Relaxed structures from a DFT study of gaseous FeF2(CO)3; name: tricarbonyldifluoroiron

They can include metastable forms and fragments. An ion may have rearranged or come apart. Learned potentials proposed many of the starting structures.

The neutral form of FeF2(CO)3 (3 C, 2 F, 1 Fe and 3 O atoms, quintet), relaxed in ωB97X-D3(BJ):
9
pbc="F F F"
Fe -0.188 -0.18 0.193
F -1.671 -0.454 -0.838
F 0.888 -0.303 1.665
C -1.326 1.605 1.246
O -1.936 2.351 1.82
C 0.623 -2.306 -0.453
O 0.932 -3.368 -0.638
C 1.029 1.017 -1.148
O 1.65 1.638 -1.846

The cation of FeF2(CO)3 (3 C, 2 F, 1 Fe and 3 O atoms, charge +1, sextet), relaxed in ωB97X-D3(BJ):
9
pbc="F F F"
Fe -0.274 -0.27 0.312
F -1.842 -0.784 -0.24
F 0.452 -0.599 1.856
C -1.177 1.745 1.068
O -1.687 2.634 1.502
C 0.721 -2.159 -0.627
O 1.123 -3.131 -0.992
C 1.022 0.978 -1.102
O 1.662 1.587 -1.779

The anion of FeF2(CO)3 (3 C, 2 F, 1 Fe and 3 O atoms, charge -1, doublet), relaxed in ωB97X-D3(BJ):
9
pbc="F F F"
Fe -0.154 0.026 -0.489
F -0.895 1.497 -1.441
F 0.785 -0.482 -2.063
C 1.238 0.922 0.404
O 2.091 1.484 0.91
C -1.445 0.321 0.71
O -2.287 0.549 1.454
C 0.205 -1.625 0.092
O 0.462 -2.692 0.424
